Relaxed structures from a DFT study of one HF molecule in organosilicate glass (SiCOH) with two methyl groups to three Si (modelled as Si27C18O45H54)

They can include metastable forms, forms that only their symmetry keeps from distorting, and reference structures, such as a clean host or a free molecule. Many lattices were held, and may come from another functional. Learned potentials proposed many of the starting structures, and made any amorphous part.

A cell of the film with one added HF (18 C, 1 F, 55 H, 45 O and 27 Si atoms), relaxed in r2SCAN+rVV10:
146
Lattice="12.2926 -0.1886 -0.4651 -0.1906 12.2777 -0.1508 -0.4662 -0.141 12.1896" pbc="T T T"
O 9.963 8.068 -0.418
O 10.992 10.486 -0.253
Si 6.293 10.083 -0.165
O 10.459 2.615 -0.123
Si 2.23 11.347 -0.104
Si 5.059 0.506 0.147
O 0.761 2.397 0.109
Si 3.593 8.621 0.194
H 8.779 12.082 0.239
H 9.082 5.217 0.268
O 5.15 9.073 0.341
H 10.835 5.326 0.448
O 3.602 0.015 0.64
O 5.505 3.657 0.634
Si 11.791 2.102 0.668
O 7.988 2.702 0.778
H 2.665 4.65 0.846
C 9.882 5.601 0.91
Si 11.836 11.258 0.88
O 11.605 0.531 1.037
O 1.117 11.269 1.048
Si 9.724 7.411 1.053
O 7.316 10.274 1.078
O 5.882 1.174 1.378
F 2.223 5.267 1.425
Si 6.528 2.68 1.458
O 8.231 7.837 1.571
O 2.955 8.352 1.647
H 9.809 5.09 1.872
O 10.797 8.077 2.111
C 12.106 3.057 2.204
Si 7.789 9.25 2.248
O 11.544 10.63 2.336
H 0.056 4.291 2.463
H 11.237 3.022 2.869
H 7.582 0.119 3.048
H 2.591 0.543 2.952
O 6.633 3.132 2.99
Si 10.675 9.44 3.017
O 9.099 9.869 2.981
H 3.557 3.252 3.119
H 0.665 2.807 3.201
Si 3.01 8.301 3.268
O 6.614 9.054 3.316
H 4.111 4.9 3.45
H 0.677 7.534 3.505
H 1.84 6.212 3.628
O 4.428 7.632 3.709
O 2.911 9.825 3.833
C 4.03 3.892 3.873
H 9.049 4.501 3.877
C 1.651 7.251 3.915
C 2.374 0.334 4.003
H 1.313 0.078 4.094
C 7.743 0.177 4.128
H 8.358 1.061 4.332
Si 5.687 3.248 4.333
Si 5.881 8.005 4.322
O 4.825 11.579 4.271
H 8.122 11.574 4.28
O 6.786 6.654 4.367
Si 3.242 11.259 4.507
H 2.563 1.241 4.587
H 9.745 5.966 4.593
H 3.358 3.939 4.735
C 11.258 9.223 4.745
C 9.123 5.088 4.798
Si 6.16 0.273 5.048
O 5.571 1.796 5.045
H 1.6 7.303 5.008
H 10.796 8.359 5.232
H 0.052 9.291 5.242
H 11.001 10.117 5.325
O 6.472 4.229 5.357
Si 7.429 5.543 5.361
H 9.635 4.473 5.545
C 5.702 8.735 5.994
H 5.038 9.601 5.967
O 2.994 11.146 6.11
H 6.665 9.059 6.396
O 6.432 -0.16 6.594
H 8.289 2.241 6.627
H 4.36 5.193 6.697
H 5.286 8.004 6.695
O 7.441 6.135 6.865
H 3.424 3.865 7.409
H 11.597 0.651 7.54
C 8.718 2.11 7.626
C 3.953 4.798 7.632
H 9.206 1.131 7.659
Si 3.009 11.066 7.721
H 9.486 2.877 7.768
H 1.425 9.2 7.814
H 3.098 8.632 7.918
H 3.223 5.517 8.021
Si 6.026 11.796 8.004
H 11.294 11.309 8.099
C 2.405 9.412 8.255
O 4.512 11.32 8.288
O 2.246 -0.017 8.434
O 6.33 3.377 8.402
C 11.74 0.076 8.46
H 9.873 5.949 8.519
Si 7.485 6.454 8.452
O 7.059 10.636 8.457
O 7.453 8.062 8.618
Si 7.374 2.237 8.882
Si 5.278 4.514 8.871
O 6.562 0.837 9.025
H 11.025 0.444 9.205
C 9.022 5.75 9.181
O 6.126 5.877 9.151
H 8.946 4.669 9.322
H 11.364 7.756 9.296
H 2.314 9.343 9.342
Si 7.525 9.444 9.43
Si 1.169 0.44 9.547
H 11.568 4.053 9.718
H 0.816 5.006 9.743
O 1.469 2 9.932
H -0.148 9.528 9.938
O 9.059 9.709 9.871
C 11.644 8.533 10.015
H 9.241 6.191 10.157
O 4.586 4.038 10.264
H 3.476 7.25 10.305
O 7.961 2.649 10.354
C 0.268 4.516 10.554
O 6.573 9.346 10.732
O 1.14 11.814 10.735
Si 10.164 9.138 10.918
H 9.207 -0.179 10.969
H 2.026 6.65 11.148
H 7.457 -0.124 11.159
O 4.397 1.541 11.219
Si 1.143 3.017 11.153
H 0.08 8.293 11.176
C 3.045 7.017 11.284
H 0.133 5.239 11.366
Si 4.171 3.134 11.504
C 8.4 0.171 11.619
O 5.197 11.377 11.593
H 3.643 6.212 11.723
O 2.327 9.741 11.719
Si 8.468 1.988 11.76
O 2.595 3.426 11.845

A cell of the film with one added HF (18 C, 1 F, 55 H, 45 O and 27 Si atoms), relaxed in r2SCAN+rVV10:
146
Lattice="12.2926 -0.1886 -0.4651 -0.1906 12.2777 -0.1508 -0.4662 -0.141 12.1896" pbc="T T T"
Si 8.939 2.13 -0.361
C 3.06 7.047 -0.167
O 5.133 8.947 -0.22
O 11.062 10.465 -0.241
O 10.457 2.591 0.007
Si 2.139 11.354 -0.024
Si 5.002 0.537 0.066
H 8.991 5.228 0.057
H 2.062 6.822 0.221
O 0.779 2.441 0.297
H 10.732 5.31 0.326
H 3.754 6.31 0.254
Si 3.609 8.736 0.29
H 8.719 12.1 0.349
O 3.536 0.069 0.568
O 5.439 3.672 0.626
C 9.761 5.586 0.749
Si 11.783 2.076 0.803
O 7.94 2.726 0.791
Si 9.606 7.392 0.941
O 7.08 10.221 1.013
Si 11.825 11.219 0.961
O 11.605 0.494 1.136
O 1.13 11.237 1.23
O 5.836 1.172 1.312
Si 6.46 2.686 1.427
O 8.093 7.803 1.412
H 9.634 5.048 1.69
O 3.526 9.006 1.882
O 10.638 8.013 2.062
Si 7.619 9.183 2.133
C 12.024 3.013 2.366
O 11.43 10.546 2.376
H -0.126 4.272 2.65
H 0.776 7.889 2.708
H 1.85 6.486 2.767
H 7.413 0.093 2.934
O 8.926 9.82 2.861
H 2.574 0.503 3.046
H 11.161 2.903 3.032
O 6.543 3.141 2.965
Si 10.493 9.365 2.983
H 3.537 3.543 3.158
O 6.465 8.918 3.208
C 1.591 7.425 3.271
H 0.611 2.829 3.366
Si 3.067 8.515 3.361
H 9.025 4.549 3.79
H 4.059 5.069 3.923
C 7.642 0.17 4
C 4.006 3.981 4.047
O 4.297 7.654 4.005
C 2.333 0.368 4.104
H 8.038 11.571 4.133
H 1.267 0.132 4.187
H 8.271 1.055 4.153
Si 5.681 3.259 4.35
H 1.205 7.17 4.263
O 2.766 9.834 4.257
O 6.683 6.587 4.398
Si 5.849 7.98 4.385
O 4.76 11.551 4.386
H 9.697 6.048 4.451
H 2.518 1.312 4.629
C 9.128 5.147 4.702
C 10.977 9.092 4.731
Si 3.175 11.338 4.726
H 3.394 3.725 4.921
Si 6.129 0.286 5.025
O 5.498 1.792 5.003
H 1.985 4.906 4.973
H 10.401 8.287 5.198
H -0.251 9.037 5.272
H 10.8 10.008 5.306
O 6.553 4.161 5.376
H 9.717 4.563 5.417
Si 7.45 5.521 5.359
F 1.207 4.97 5.49
C 5.914 8.826 6.004
H 5.29 9.722 5.977
H 6.929 9.131 6.269
O 2.978 11.431 6.335
O 6.528 -0.059 6.561
H 8.398 2.204 6.659
H 4.515 5.256 6.703
H 5.547 8.176 6.805
O 7.503 6.12 6.859
H 11.918 0.416 7.284
H 3.523 3.958 7.401
C 4.076 4.875 7.63
C 8.833 2.238 7.663
H 9.473 3.124 7.723
H 3.224 8.664 7.724
H 9.467 1.354 7.786
Si 3.18 11.102 7.907
H 3.354 5.615 7.993
H 1.574 9.242 7.979
Si 6.215 11.821 7.962
H -0.488 11.197 8.142
C 2.618 9.388 8.278
O 7.315 10.678 8.288
O 4.745 11.262 8.307
H 9.966 5.864 8.436
Si 7.593 6.47 8.443
O 6.384 3.382 8.472
C -0.319 -0.039 8.633
O 7.597 8.082 8.588
H 11.055 -0.098 8.751
O 2.535 -0.065 8.9
Si 7.481 2.278 8.915
Si 5.361 4.562 8.906
O 6.741 0.834 9.022
C 9.137 5.754 9.144
O 6.248 5.905 9.177
H 11.432 7.691 9.34
H 2.7 9.165 9.346
Si 7.713 9.507 9.321
H 9.023 4.692 9.374
Si 1.163 0.348 9.653
H 0.614 4.92 9.762
O 9.246 9.751 9.779
H 11.41 3.963 9.858
O 1.23 1.929 10.02
H 0.016 9.407 10.03
H 9.416 6.255 10.074
C 11.735 8.443 10.077
O 4.614 4.129 10.281
O 8.055 2.66 10.399
C 0.124 4.46 10.626
O 6.743 9.543 10.604
H 2.58 6.762 10.938
Si 10.249 9.137 10.901
O 0.864 11.786 10.896
H 9.189 -0.211 11.089
H 7.435 -0.11 11.24
O 4.384 1.593 11.157
Si 1.067 3.002 11.232
H 0.113 8.149 11.258
H 0.015 5.226 11.4
Si 4.122 3.183 11.47
O 5.104 11.393 11.491
C 8.376 0.17 11.714
O 2.553 3.434 11.748
O 9.451 7.966 11.701
O 2.238 9.753 11.767
Si 5.784 9.955 11.815

A cell of the film with one added HF (18 C, 1 F, 55 H, 45 O and 27 Si atoms), relaxed in r2SCAN+rVV10:
146
Lattice="12.2926 -0.1886 -0.4651 -0.1906 12.2777 -0.1508 -0.4662 -0.141 12.1896" pbc="T T T"
Si 8.966 2.099 -0.34
O 11.053 10.451 -0.285
C 3.076 7.023 -0.203
O 5.151 8.922 -0.223
O 10.479 2.575 0.032
Si 2.153 11.327 -0.012
Si 5 0.507 0.091
H 8.94 5.205 0.081
H 3.777 6.287 0.207
H 2.083 6.789 0.189
O 0.816 2.474 0.325
H 10.685 5.295 0.306
Si 3.62 8.71 0.261
H 8.739 12.072 0.39
O 3.549 0.023 0.627
O 5.425 3.622 0.687
Si 11.813 2.063 0.814
O 7.948 2.709 0.788
C 9.725 5.572 0.75
Si 9.572 7.378 0.94
Si 11.82 11.185 0.93
O 7.095 10.229 0.982
O 11.65 0.471 1.102
O 1.125 11.166 1.223
O 5.87 1.123 1.321
O 8.059 7.794 1.413
Si 6.48 2.642 1.451
H 9.623 5.039 1.698
O 3.535 8.975 1.857
O 10.603 7.994 2.065
Si 7.595 9.187 2.112
O 11.388 10.528 2.341
C 12.029 2.973 2.397
H -0.158 4.238 2.691
H 0.742 7.861 2.694
H 1.863 6.49 2.774
O 8.891 9.8 2.878
H 7.391 0.084 2.97
O 6.587 3.076 2.992
Si 10.464 9.353 2.976
H 2.514 0.544 3.065
H 11.167 2.823 3.057
H 3.52 3.357 3.059
O 6.394 8.952 3.149
C 1.572 7.429 3.26
Si 3.016 8.559 3.328
H 0.631 2.814 3.388
H 4.159 4.975 3.388
H 8.903 4.469 3.696
C 4.006 3.98 3.819
C 7.606 0.167 4.039
C 2.289 0.414 4.128
O 4.246 7.714 4.053
H 1.224 0.182 4.228
H 8.255 1.036 4.193
O 2.711 9.889 4.192
H 7.973 11.555 4.19
Si 5.628 3.263 4.312
H 9.635 5.964 4.312
O 6.647 6.623 4.323
H 1.209 7.179 4.262
Si 5.842 8.027 4.357
O 4.719 11.579 4.389
H 2.489 1.359 4.646
C 9.041 5.087 4.589
H 3.324 4.08 4.669
C 10.965 9.092 4.721
Si 3.133 11.371 4.724
Si 6.082 0.316 5.045
O 5.446 1.819 5.022
H 10.394 8.287 5.194
O 6.442 4.218 5.345
H 9.617 4.501 5.314
Si 7.395 5.533 5.281
H -0.262 9.041 5.258
H 10.788 10.01 5.294
H 3.546 7.109 5.367
H 5.335 9.781 5.935
C 5.934 8.868 5.972
F 3.068 6.85 6.157
H 6.957 9.144 6.237
O 2.946 11.409 6.334
O 6.472 -0.032 6.582
H 8.434 2.179 6.672
H 4.231 4.702 6.693
O 7.537 6.167 6.758
H 5.541 8.234 6.772
H 11.874 0.397 7.332
H 3.583 3.325 7.613
H 9.418 1.17 7.744
C 8.869 2.114 7.676
C 3.936 4.361 7.685
H 11.791 10.996 7.736
H 9.587 2.933 7.788
H 3.127 8.649 7.797
Si 3.143 11.101 7.913
H 3.102 4.991 8.008
H 1.499 9.287 7.992
Si 6.181 11.809 7.974
C 11.957 -0.238 8.219
C 2.539 9.414 8.315
O 7.292 10.664 8.265
O 4.714 11.24 8.312
Si 7.482 6.453 8.356
O 6.483 3.364 8.474
H 9.84 5.851 8.501
O 7.51 8.061 8.557
H 11.05 -0.112 8.821
O 2.524 -0.025 8.883
Si 7.521 2.215 8.93
Si 5.33 4.435 8.869
O 6.064 5.893 8.939
O 6.718 0.804 9.059
C 8.971 5.72 9.156
Si 7.683 9.48 9.286
H 8.861 4.655 9.366
H 11.424 7.614 9.368
H 2.585 9.225 9.391
Si 1.164 0.362 9.669
O 9.226 9.691 9.736
H 0.579 4.955 9.788
H 11.392 3.972 9.897
O 1.211 1.945 10.031
H 0.002 9.337 10.022
H 9.189 6.218 10.105
C 11.714 8.388 10.085
O 8.107 2.601 10.405
O 4.757 4.086 10.35
O 6.736 9.537 10.583
C 0.107 4.478 10.652
H 2.591 6.75 10.9
Si 10.224 9.104 10.88
O 0.902 11.8 10.915
H 9.195 -0.253 11.121
O 4.351 1.567 11.196
Si 1.076 3.028 11.238
H 7.445 -0.132 11.291
H 0.086 8.119 11.289
H 0.001 5.234 11.436
Si 4.144 3.166 11.501
O 5.085 11.374 11.474
O 2.573 3.475 11.707
O 9.416 7.958 11.705
O 2.253 9.734 11.749
C 8.394 0.139 11.755
Si 5.784 9.946 11.794

A cell of the film with one added HF (18 C, 1 F, 55 H, 45 O and 27 Si atoms), relaxed in r2SCAN+rVV10:
146
Lattice="12.2926 -0.1886 -0.4651 -0.1906 12.2777 -0.1508 -0.4662 -0.141 12.1896" pbc="T T T"
Si 8.936 2.13 -0.354
C 3.056 7.044 -0.165
O 5.13 8.942 -0.226
O 11.058 10.467 -0.241
O 10.452 2.591 0.016
H 8.994 5.228 0.048
Si 2.134 11.351 -0.021
Si 4.997 0.534 0.066
H 2.058 6.821 0.222
O 0.774 2.444 0.296
H 10.734 5.314 0.322
H 3.748 6.307 0.257
Si 3.607 8.733 0.289
H 8.714 12.101 0.36
O 3.531 0.067 0.569
O 5.431 3.669 0.628
C 9.761 5.587 0.743
Si 11.781 2.078 0.806
O 7.934 2.729 0.793
Si 9.601 7.392 0.938
O 7.073 10.215 1.014
Si 11.821 11.218 0.963
O 11.607 0.495 1.139
O 1.126 11.232 1.234
O 5.832 1.169 1.312
Si 6.454 2.684 1.429
O 8.088 7.798 1.412
H 9.634 5.046 1.683
O 3.53 9.004 1.882
O 10.633 8.013 2.06
Si 7.612 9.177 2.133
C 12.027 3.016 2.369
O 11.42 10.546 2.377
H -0.125 4.275 2.649
H 0.774 7.892 2.683
H 1.842 6.484 2.764
H 7.401 0.088 2.936
O 8.918 9.814 2.864
H 11.166 2.906 3.036
O 6.535 3.137 2.967
Si 10.486 9.363 2.982
H 2.566 0.502 3.051
H 3.533 3.553 3.151
O 6.456 8.91 3.207
C 1.581 7.428 3.259
H 0.617 2.834 3.366
Si 3.059 8.515 3.358
H 9.01 4.552 3.782
H 4.062 5.073 3.918
C 7.631 0.167 4.002
C 4.001 3.985 4.042
O 4.285 7.652 4.009
C 2.326 0.367 4.109
H 8.027 11.569 4.135
H 1.26 0.132 4.194
H 8.261 1.053 4.152
H 1.183 7.183 4.248
O 2.756 9.833 4.254
Si 5.672 3.256 4.351
O 6.667 6.579 4.4
Si 5.838 7.976 4.386
O 4.752 11.546 4.391
H 9.685 6.045 4.453
H 2.514 1.31 4.634
C 9.115 5.144 4.698
C 10.971 9.089 4.731
Si 3.167 11.334 4.73
H 3.38 3.732 4.91
Si 6.118 0.285 5.027
O 5.483 1.789 5.002
H 2.082 5.04 5.096
H 10.403 8.277 5.195
H -0.254 9.043 5.271
H 10.786 10.002 5.308
O 6.546 4.153 5.38
H 9.703 4.554 5.408
Si 7.439 5.516 5.36
F 1.317 5.114 5.629
C 5.908 8.824 6.004
H 5.286 9.72 5.977
H 6.925 9.128 6.265
O 2.969 11.423 6.339
O 6.52 -0.056 6.563
H 8.401 2.194 6.664
H 4.523 5.257 6.706
H 5.544 8.176 6.806
O 7.496 6.117 6.859
H 11.913 0.404 7.285
H 3.53 3.957 7.4
C 4.082 4.875 7.631
C 8.835 2.23 7.668
H 9.475 3.116 7.727
H 3.227 8.658 7.723
H 9.468 1.347 7.794
Si 3.175 11.095 7.911
H 3.358 5.613 7.993
H 1.576 9.23 7.986
Si 6.21 11.82 7.963
H -0.489 11.186 8.143
C 2.62 9.379 8.281
O 7.31 10.676 8.285
O 4.741 11.261 8.309
H 9.967 5.864 8.426
Si 7.593 6.469 8.442
O 6.387 3.379 8.474
C -0.324 -0.05 8.634
O 7.596 8.081 8.589
H 11.049 -0.112 8.75
O 2.529 -0.075 8.906
Si 7.482 2.274 8.92
Si 5.365 4.56 8.909
O 6.738 0.831 9.027
C 9.141 5.754 9.137
O 6.253 5.902 9.183
H 11.427 7.693 9.34
H 2.707 9.154 9.348
Si 7.71 9.508 9.319
H 9.027 4.692 9.366
Si 1.156 0.34 9.655
H 0.606 4.911 9.748
O 9.243 9.754 9.777
H 11.403 3.959 9.855
O 1.222 1.922 10.019
H 0.012 9.408 10.031
H 9.422 6.254 10.067
C 11.73 8.444 10.077
O 4.616 4.125 10.282
O 8.055 2.656 10.403
C 0.118 4.456 10.617
O 6.741 9.544 10.603
H 2.576 6.758 10.94
Si 10.244 9.14 10.9
O 0.856 11.783 10.901
H 9.183 -0.213 11.1
O 4.38 1.59 11.157
Si 1.061 3 11.227
H 7.43 -0.111 11.251
H 0.108 8.15 11.258
H 0.015 5.226 11.387
Si 4.117 3.18 11.469
O 5.099 11.39 11.492
C 8.371 0.169 11.724
O 2.548 3.433 11.741
O 9.444 7.969 11.7
O 2.235 9.751 11.769
Si 5.78 9.952 11.814

A cell of the film with one added HF (18 C, 1 F, 55 H, 45 O and 27 Si atoms), relaxed in r2SCAN+rVV10:
146
Lattice="12.2926 -0.1886 -0.4651 -0.1906 12.2777 -0.1508 -0.4662 -0.141 12.1896" pbc="T T T"
Si 8.958 2.139 -0.363
Si 6.267 10.103 -0.366
C 3.083 7.054 -0.173
O 11.081 10.471 -0.224
O 5.151 8.963 -0.145
O 10.479 2.6 0.01
Si 2.159 11.362 -0.008
Si 5.021 0.545 0.069
H 9.019 5.238 0.072
H 3.775 6.315 0.246
H 2.082 6.82 0.204
O 0.811 2.472 0.317
H 10.758 5.318 0.347
Si 3.614 8.739 0.319
H 8.754 12.106 0.336
O 3.554 0.082 0.574
O 5.468 3.676 0.633
Si 11.803 2.078 0.793
O 7.967 2.73 0.795
C 9.787 5.598 0.766
Si 9.634 7.406 0.949
O 7.143 10.244 0.991
Si 11.849 11.223 0.975
O 11.635 0.504 1.143
O 1.154 11.244 1.249
O 5.862 1.175 1.313
Si 6.487 2.688 1.437
O 8.124 7.819 1.421
H 9.65 5.065 1.709
O 3.471 8.983 1.909
O 10.671 8.03 2.065
Si 7.653 9.208 2.127
C 12.035 3.019 2.37
O 11.452 10.565 2.394
H -0.125 4.275 2.622
H 1.913 6.441 2.85
H 0.756 7.783 2.907
O 8.956 9.834 2.874
H 7.39 0.097 2.951
H 11.159 2.886 3.017
O 6.58 3.129 2.976
Si 10.52 9.375 2.995
H 2.53 0.499 3.084
H 3.542 3.422 3.093
O 6.476 8.964 3.183
H 0.635 2.82 3.344
C 1.636 7.353 3.393
Si 3.07 8.501 3.408
H 4.151 5.033 3.52
H 8.995 4.499 3.79
C 4.021 4.009 3.887
C 7.618 0.177 4.017
O 4.341 7.688 4.026
C 2.303 0.369 4.146
H 1.238 0.132 4.245
H 8.261 1.052 4.165
H 7.997 11.57 4.158
Si 5.655 3.286 4.324
O 2.76 9.834 4.284
O 6.75 6.643 4.375
H 1.354 7.048 4.406
Si 5.894 8.023 4.377
O 4.738 11.579 4.41
H 9.725 5.97 4.46
H 2.501 1.313 4.665
H 3.343 4.043 4.745
H 0.147 4.287 4.676
C 9.117 5.093 4.702
C 11.007 9.085 4.739
Si 3.159 11.34 4.756
Si 6.105 0.321 5.041
O 5.48 1.828 5.011
H 10.435 8.27 5.194
Si 7.448 5.537 5.343
H -0.22 9.031 5.274
H 10.827 9.992 5.327
O 6.496 4.217 5.355
H 9.675 4.489 5.425
F 0.339 4.688 5.501
C 5.98 8.877 5.99
H 5.357 9.773 5.963
H 6.998 9.182 6.244
O 2.969 11.424 6.366
O 6.513 -0.023 6.576
H 8.417 2.192 6.663
H 4.498 5.274 6.713
O 7.516 6.137 6.843
H 5.62 8.232 6.797
H 11.933 0.425 7.305
H 3.554 3.939 7.396
C 4.082 4.868 7.638
C 8.854 2.224 7.667
H 9.51 3.099 7.721
H 9.472 1.33 7.794
H 3.271 8.66 7.759
Si 3.191 11.096 7.935
H 3.343 5.581 8.021
H 1.611 9.214 8.009
Si 6.219 11.842 7.974
H -0.471 11.203 8.15
C 2.652 9.377 8.31
O 7.324 10.7 8.295
O 4.756 11.273 8.326
H 9.98 5.874 8.419
Si 7.609 6.486 8.426
O 6.419 3.404 8.466
C -0.306 -0.036 8.649
O 7.624 8.1 8.576
H 11.066 -0.102 8.764
O 2.546 -0.077 8.935
Si 7.501 2.29 8.918
Si 5.383 4.574 8.902
O 6.748 0.854 9.038
C 9.151 5.765 9.127
O 6.261 5.927 9.161
H 11.431 7.729 9.319
Si 7.713 9.52 9.321
H 9.034 4.703 9.355
H 2.735 9.157 9.378
Si 1.172 0.348 9.675
H 0.633 4.926 9.758
O 9.237 9.775 9.807
H 11.433 3.968 9.862
O 1.243 1.93 10.037
H 0.011 9.447 10.014
H 9.43 6.264 10.059
C 11.738 8.475 10.059
O 4.658 4.136 10.288
O 8.08 2.676 10.4
C 0.146 4.469 10.626
O 6.718 9.528 10.587
H 2.614 6.782 10.93
Si 10.259 9.154 10.907
O 0.866 11.794 10.923
H 9.217 -0.195 11.074
H 7.465 -0.104 11.233
O 4.405 1.601 11.161
Si 1.096 3.018 11.236
H 0.128 8.179 11.228
H 0.039 5.239 11.396
Si 4.154 3.193 11.474
O 5.119 11.398 11.495
C 8.406 0.18 11.704
O 2.583 3.449 11.743
O 9.479 7.969 11.705
O 2.261 9.763 11.782

A cell of the film with one added HF (18 C, 1 F, 55 H, 45 O and 27 Si atoms), relaxed in r2SCAN+rVV10:
146
Lattice="12.2926 -0.1886 -0.4651 -0.1906 12.2777 -0.1508 -0.4662 -0.141 12.1896" pbc="T T T"
O 11.064 10.436 -0.263
C 3.084 7.03 -0.199
O 5.148 8.947 -0.164
Si 2.164 11.34 -0.073
Si 5.021 0.521 0.036
O 10.511 2.549 -0.026
H 8.93 5.221 0.033
H 2.076 6.803 0.16
H 10.67 5.248 0.314
H 3.767 6.301 0.251
Si 3.604 8.722 0.275
H 8.778 12.056 0.28
O 0.844 2.394 0.356
O 3.559 0.044 0.543
O 5.509 3.652 0.583
C 9.707 5.556 0.729
Si 11.81 2.033 0.814
O 7.994 2.676 0.755
Si 9.601 7.366 0.917
Si 11.846 11.178 0.935
O 7.129 10.244 0.973
O 11.618 0.45 1.141
O 1.146 11.212 1.169
O 5.867 1.149 1.276
Si 6.514 2.654 1.391
O 8.097 7.813 1.384
H 9.554 5.026 1.671
O 3.433 8.994 1.859
O 10.642 7.966 2.043
Si 7.65 9.204 2.1
H 12.109 4.045 2.201
O 11.489 10.482 2.348
C 11.987 2.972 2.384
H 1.882 6.439 2.847
O 8.969 9.822 2.824
H 7.445 0.094 2.929
O 6.61 3.097 2.93
H 0.739 7.792 2.888
H 2.567 0.471 2.975
H 11.104 2.84 3.018
H 3.571 3.405 3.032
Si 10.522 9.326 2.955
O 6.49 8.969 3.177
H 0.569 2.812 3.407
C 1.62 7.364 3.374
Si 3.063 8.501 3.362
H 4.187 5.012 3.462
C 4.052 3.988 3.826
H 9.037 4.5 3.783
O 4.338 7.671 3.949
C 7.66 0.167 3.999
C 2.341 0.362 4.039
H 1.275 0.134 4.145
H 8.036 11.557 4.139
H 8.301 1.041 4.161
Si 5.682 3.261 4.274
O 6.739 6.628 4.338
Si 5.881 8.007 4.34
O 2.784 9.828 4.259
O 4.772 11.563 4.348
H 9.718 6.002 4.429
H 1.345 7.085 4.397
H 2.543 1.316 4.538
H 3.373 4.023 4.684
C 9.13 5.115 4.685
C 10.991 9.049 4.708
Si 3.188 11.348 4.68
Si 6.133 0.303 5.002
O 5.502 1.808 4.97
H 10.392 8.262 5.177
O 6.52 4.192 5.306
Si 7.447 5.528 5.306
H -0.244 8.965 5.252
H 10.837 9.973 5.277
H 9.692 4.536 5.425
H 5.295 9.732 5.938
C 5.921 8.838 5.969
H 6.93 9.142 6.255
O 2.988 11.481 6.29
O 6.512 -0.05 6.543
H 8.404 2.27 6.62
H 4.497 5.227 6.668
O 7.49 6.123 6.808
H 5.543 8.177 6.755
H 11.924 0.482 7.267
H 3.663 3.789 7.282
C 8.85 2.192 7.617
C 4.084 4.76 7.567
H 9.4 1.248 7.667
H 9.57 3.009 7.731
H 3.17 8.757 7.714
H 3.264 5.383 7.939
H 1.512 9.419 7.853
Si 3.172 11.19 7.865
Si 6.211 11.827 7.944
H -0.493 11.262 8.122
C 2.54 9.488 8.236
O 7.295 10.671 8.275
O 4.732 11.281 8.289
H 9.95 5.887 8.407
Si 7.572 6.461 8.394
O 6.439 3.388 8.455
F 1.329 6.752 8.47
H 1.664 7.631 8.463
O 7.587 8.075 8.544
C -0.315 0.026 8.615
H 11.061 -0.028 8.735
O 2.536 0.034 8.84
Si 7.516 2.265 8.889
Si 5.365 4.534 8.862
O 6.745 0.836 9.006
C 9.112 5.743 9.099
O 6.214 5.907 9.115
H 9.012 4.673 9.294
H 11.426 7.692 9.284
H 2.552 9.298 9.315
Si 7.695 9.489 9.296
Si 1.17 0.405 9.633
O 9.223 9.731 9.768
O 1.222 1.972 10.045
H 11.402 3.972 9.997
H 0.579 5.025 9.961
H 9.372 6.219 10.048
C 11.723 8.448 10.017
H -0.035 9.436 9.96
O 4.628 4.103 10.244
O 8.113 2.637 10.364
O 6.716 9.497 10.573
C 0.108 4.477 10.782
O 0.908 11.782 10.839
H 2.635 6.73 10.908
Si 10.243 9.114 10.873
H 9.219 -0.242 11.009
O 4.391 1.577 11.131
H 7.469 -0.132 11.194
H 0.134 8.17 11.176
Si 1.089 3.012 11.293
Si 4.152 3.171 11.45
O 5.119 11.379 11.45
H -0.023 5.174 11.616
C 8.42 0.137 11.653
O 9.469 7.93 11.677
O 2.264 9.739 11.707
Si 8.527 1.953 11.788
O 2.592 3.432 11.77
Si 5.796 9.946 11.801
